Relaxed structures from a DFT study of Al(CH3)2 adsorbed on Al/Ni-terminated NiAl(110)

They can include metastable forms and reference structures, such as a clean host or a free molecule. Learned potentials proposed many of the starting structures, and made any amorphous part.

A slab (Al33C2H6Ni32), relaxed in rev-vdW-DF2 with the first 32 atoms held:
73
Lattice="9.9787 0 0 -3.3262 9.408 0 0 0 22.5" pbc="T T F"
Ni 0 0 6
Al 2.495 0 6
Ni 4.989 0 6
Al 7.484 0 6
Al -0.832 2.352 6
Ni 1.663 2.352 6
Al 4.158 2.352 6
Ni 6.652 2.352 6
Ni -1.663 4.704 6
Al 0.832 4.704 6
Ni 3.326 4.704 6
Al 5.821 4.704 6
Al -2.495 7.056 6
Ni 0 7.056 6
Al 2.495 7.056 6
Ni 4.989 7.056 6
Al 0.832 1.176 8.037
Ni 3.326 1.176 8.037
Al 5.821 1.176 8.037
Ni 8.316 1.176 8.037
Ni 0 3.528 8.037
Al 2.495 3.528 8.037
Ni 4.989 3.528 8.037
Al 7.484 3.528 8.037
Al -0.832 5.88 8.037
Ni 1.663 5.88 8.037
Al 4.158 5.88 8.037
Ni 6.653 5.88 8.037
Ni -1.663 8.232 8.037
Al 0.832 8.232 8.037
Ni 3.326 8.232 8.037
Al 5.821 8.232 8.037
Al 2.495 0 10.037
Ni 4.981 0.001 10.035
Al 7.484 0 10.05
Ni 1.667 2.345 10.035
Ni 6.645 2.348 10.037
Ni -1.662 4.713 10.037
Al 0.832 4.704 10.05
Ni 3.325 4.696 10.037
Ni -0.004 7.064 10.035
Ni 4.997 7.06 10.037
Ni -3.318 9.407 10.035
Al 4.156 2.35 10.072
Al 9.136 2.36 10.054
Al 5.821 4.704 10.072
Al 2.506 7.048 10.054
Al -2.493 7.058 10.072
Ni 3.289 1.122 12.017
Ni 8.294 1.174 11.972
Ni -0.005 3.549 11.972
Ni 4.984 3.521 11.996
Ni 1.668 5.859 11.972
Ni 6.657 5.887 11.996
Ni 3.348 8.234 11.972
Ni -1.626 8.286 12.018
Al 0.787 1.207 12.131
Al 0.876 8.201 12.131
Al 5.802 1.171 12.171
Al 2.496 3.509 12.171
Al 7.479 3.532 12.164
Al -0.833 5.9 12.171
Al 4.163 5.876 12.164
Al 5.84 8.238 12.171
Al 2.494 0.001 14.155
H 0.37 1.537 14.812
H 1.291 7.87 14.812
C 1.169 0.953 15.294
C 0.495 8.458 15.294
H 0.681 0.202 15.94
H 1.729 1.644 15.949
H 0.986 9.21 15.935
H -0.065 7.771 15.953

A slab (Al33C2H6Ni32), relaxed in rev-vdW-DF2 with the first 32 atoms held:
73
Lattice="9.9787 0 0 -3.3262 9.408 0 0 0 22.5" pbc="T T F"
Ni 0 0 6
Al 2.495 0 6
Ni 4.989 0 6
Al 7.484 0 6
Al -0.832 2.352 6
Ni 1.663 2.352 6
Al 4.158 2.352 6
Ni 6.652 2.352 6
Ni -1.663 4.704 6
Al 0.832 4.704 6
Ni 3.326 4.704 6
Al 5.821 4.704 6
Al -2.495 7.056 6
Ni 0 7.056 6
Al 2.495 7.056 6
Ni 4.989 7.056 6
Al 0.832 1.176 8.037
Ni 3.326 1.176 8.037
Al 5.821 1.176 8.037
Ni 8.316 1.176 8.037
Ni 0 3.528 8.037
Al 2.495 3.528 8.037
Ni 4.989 3.528 8.037
Al 7.484 3.528 8.037
Al -0.832 5.88 8.037
Ni 1.663 5.88 8.037
Al 4.158 5.88 8.037
Ni 6.653 5.88 8.037
Ni -1.663 8.232 8.037
Al 0.832 8.232 8.037
Ni 3.326 8.232 8.037
Al 5.821 8.232 8.037
Ni 0.001 0.008 10.037
Al 2.495 0 10.05
Ni 1.659 2.359 10.035
Ni 6.66 2.356 10.037
Ni -1.655 4.703 10.035
Al 0.832 4.704 10.037
Ni 3.318 4.705 10.035
Al 5.821 4.704 10.05
Ni 0.004 7.049 10.035
Ni 4.982 7.052 10.037
Ni 1.662 9.399 10.037
Al 7.484 0 10.072
Al 4.169 2.344 10.054
Al -0.83 2.354 10.071
Al 2.493 7.054 10.072
Al 7.473 7.064 10.054
Ni 3.332 1.155 11.972
Ni 8.321 1.183 11.996
Ni 5.011 3.53 11.972
Ni 0.038 3.581 12.017
Ni 1.625 5.826 12.018
Ni 6.631 5.878 11.972
Ni 3.322 8.225 11.996
Ni -1.668 8.253 11.972
Al 2.539 3.496 12.131
Al -0.876 5.911 12.131
Al 0.831 1.196 12.171
Al 5.826 1.172 12.164
Al 7.503 3.533 12.171
Al 4.139 5.874 12.171
Al 0.833 8.212 12.171
Al 5.816 8.236 12.164
Al 0.832 4.702 14.155
H 2.956 3.167 14.811
H -1.29 6.243 14.812
C 2.174 3.773 15.293
C -0.513 5.629 15.293
H 2.685 4.54 15.902
H -1.031 4.86 15.893
H 1.625 3.11 15.984
H 0.036 6.284 15.992

A slab (Al33C2H6Ni32), relaxed in rev-vdW-DF2 with the first 32 atoms held:
73
Lattice="9.9787 0 0 -3.3262 9.408 0 0 0 22.5" pbc="T T F"
Ni 0 0 6
Al 2.495 0 6
Ni 4.989 0 6
Al 7.484 0 6
Al -0.832 2.352 6
Ni 1.663 2.352 6
Al 4.158 2.352 6
Ni 6.652 2.352 6
Ni -1.663 4.704 6
Al 0.832 4.704 6
Ni 3.326 4.704 6
Al 5.821 4.704 6
Al -2.495 7.056 6
Ni 0 7.056 6
Al 2.495 7.056 6
Ni 4.989 7.056 6
Al 0.832 1.176 8.037
Ni 3.326 1.176 8.037
Al 5.821 1.176 8.037
Ni 8.316 1.176 8.037
Ni 0 3.528 8.037
Al 2.495 3.528 8.037
Ni 4.989 3.528 8.037
Al 7.484 3.528 8.037
Al -0.832 5.88 8.037
Ni 1.663 5.88 8.037
Al 4.158 5.88 8.037
Ni 6.653 5.88 8.037
Ni -1.663 8.232 8.037
Al 0.832 8.232 8.037
Ni 3.326 8.232 8.037
Al 5.821 8.232 8.037
Al 2.495 0 10.05
Al 7.484 0 10.037
Ni 9.97 0.001 10.035
Ni 1.655 2.348 10.037
Ni 6.656 2.345 10.035
Ni 3.327 4.712 10.037
Al 5.821 4.704 10.05
Ni 8.315 4.695 10.037
Ni 0.008 7.06 10.037
Ni 4.986 7.064 10.035
Ni 1.671 9.407 10.035
Al 9.146 2.35 10.072
Al 4.147 2.36 10.054
Al 0.832 4.704 10.072
Al -2.484 7.048 10.054
Al 2.496 7.058 10.071
Ni 8.277 1.122 12.018
Ni 3.305 1.174 11.972
Ni -0.005 3.521 11.996
Ni 4.984 3.549 11.972
Ni 1.668 5.887 11.996
Ni 6.658 5.859 11.972
Ni -1.642 8.234 11.972
Ni 3.364 8.285 12.017
Al 5.776 1.207 12.131
Al 5.865 8.2 12.131
Al 0.813 1.171 12.171
Al 2.49 3.532 12.164
Al 7.485 3.508 12.171
Al -0.826 5.876 12.164
Al 4.157 5.899 12.171
Al 0.85 8.237 12.171
Al 4.156 9.405 14.155
H 5.344 1.516 14.811
H 6.291 7.884 14.811
C 6.149 0.941 15.294
C 5.486 8.459 15.294
H 5.668 0.186 15.94
H 6.702 1.638 15.948
H 4.932 7.761 15.945
H 5.966 9.212 15.943

A slab (Al33C2H6Ni32), relaxed in rev-vdW-DF2 with the first 32 atoms held:
73
Lattice="9.9787 0 0 -3.3262 9.408 0 0 0 22.5" pbc="T T F"
Ni 0 0 6
Al 2.495 0 6
Ni 4.989 0 6
Al 7.484 0 6
Al -0.832 2.352 6
Ni 1.663 2.352 6
Al 4.158 2.352 6
Ni 6.652 2.352 6
Ni -1.663 4.704 6
Al 0.832 4.704 6
Ni 3.326 4.704 6
Al 5.821 4.704 6
Al -2.495 7.056 6
Ni 0 7.056 6
Al 2.495 7.056 6
Ni 4.989 7.056 6
Al 0.832 1.176 8.037
Ni 3.326 1.176 8.037
Al 5.821 1.176 8.037
Ni 8.316 1.176 8.037
Ni 0 3.528 8.037
Al 2.495 3.528 8.037
Ni 4.989 3.528 8.037
Al 7.484 3.528 8.037
Al -0.832 5.88 8.037
Ni 1.663 5.88 8.037
Al 4.158 5.88 8.037
Ni 6.653 5.88 8.037
Ni -1.663 8.232 8.037
Al 0.832 8.232 8.037
Ni 3.326 8.232 8.037
Al 5.821 8.232 8.037
Ni 4.99 0.009 10.037
Al 7.484 0 10.05
Ni 1.671 2.356 10.037
Ni 6.649 2.36 10.035
Al 0.832 4.704 10.05
Ni 3.334 4.703 10.035
Al 5.821 4.704 10.037
Ni 8.307 4.705 10.035
Ni 4.993 7.049 10.035
Ni -0.008 7.052 10.037
Ni 6.652 9.4 10.037
Al 2.495 0 10.072
Al -0.821 2.344 10.054
Al 4.159 2.354 10.072
Al 2.484 7.064 10.054
Al 7.483 7.054 10.072
Ni 3.331 1.183 11.996
Ni 8.321 1.155 11.972
Ni 0.021 3.53 11.972
Ni 5.027 3.582 12.018
Ni 6.615 5.827 12.018
Ni 1.642 5.878 11.972
Ni -1.668 8.225 11.996
Ni 3.321 8.253 11.972
Al 7.528 3.497 12.131
Al 4.113 5.912 12.131
Al 0.837 1.172 12.164
Al 5.82 1.196 12.171
Al 2.514 3.534 12.171
Al -0.851 5.875 12.171
Al 0.826 8.236 12.164
Al 5.822 8.213 12.171
Al 5.821 4.706 14.155
H 7.949 3.176 14.813
H 3.685 6.228 14.809
C 7.155 3.766 15.295
C 4.488 5.65 15.293
H 7.649 4.524 15.927
H 4.006 4.896 15.938
H 5.042 6.346 15.948
H 6.601 3.084 15.964

A slab (Al33C2H6Ni32), relaxed in rev-vdW-DF2 with the first 32 atoms held:
73
Lattice="9.9787 0 0 -3.3262 9.408 0 0 0 22.5" pbc="T T F"
Ni 0 0 6
Al 2.495 0 6
Ni 4.989 0 6
Al 7.484 0 6
Al -0.832 2.352 6
Ni 1.663 2.352 6
Al 4.158 2.352 6
Ni 6.652 2.352 6
Ni -1.663 4.704 6
Al 0.832 4.704 6
Ni 3.326 4.704 6
Al 5.821 4.704 6
Al -2.495 7.056 6
Ni 0 7.056 6
Al 2.495 7.056 6
Ni 4.989 7.056 6
Al 0.832 1.176 8.037
Ni 3.326 1.176 8.037
Al 5.821 1.176 8.037
Ni 8.316 1.176 8.037
Ni 0 3.528 8.037
Al 2.495 3.528 8.037
Ni 4.989 3.528 8.037
Al 7.484 3.528 8.037
Al -0.832 5.88 8.037
Ni 1.663 5.88 8.037
Al 4.158 5.88 8.037
Ni 6.653 5.88 8.037
Ni -1.663 8.232 8.037
Al 0.832 8.232 8.037
Ni 3.326 8.232 8.037
Al 5.821 8.232 8.037
Ni 4.997 0.004 10.037
Ni 9.975 0.008 10.035
Al -0.832 2.352 10.037
Ni 1.655 2.353 10.035
Al 4.158 2.352 10.05
Ni 6.661 2.351 10.035
Ni -1.659 4.697 10.035
Ni 3.318 4.7 10.037
Ni -0.001 7.048 10.037
Al -2.495 7.056 10.05
Ni 4.99 7.065 10.037
Al 7.485 0.002 10.072
Al 0.83 4.702 10.072
Al 5.81 4.712 10.054
Al 2.495 7.056 10.072
Al -0.821 9.4 10.054
Ni 3.348 1.178 11.972
Ni 8.353 1.23 12.018
Ni -0.038 3.474 12.018
Ni 4.968 3.526 11.972
Ni 1.658 5.873 11.996
Ni 6.647 5.901 11.972
Ni -1.658 8.211 11.972
Ni 3.331 8.239 11.996
Al 0.876 1.145 12.131
Al 7.439 3.559 12.131
Al 5.84 1.181 12.171
Al 2.476 3.522 12.171
Al -0.83 5.861 12.171
Al 4.153 5.884 12.164
Al 0.837 8.228 12.164
Al 5.82 8.252 12.171
Al -0.832 2.352 14.155
H 1.305 0.833 14.811
H 7.011 3.873 14.81
C 0.496 1.402 15.294
C 7.817 3.3 15.293
H -0.06 0.698 15.938
H 7.339 2.549 15.946
H 8.372 4.001 15.941
H 0.971 2.152 15.951
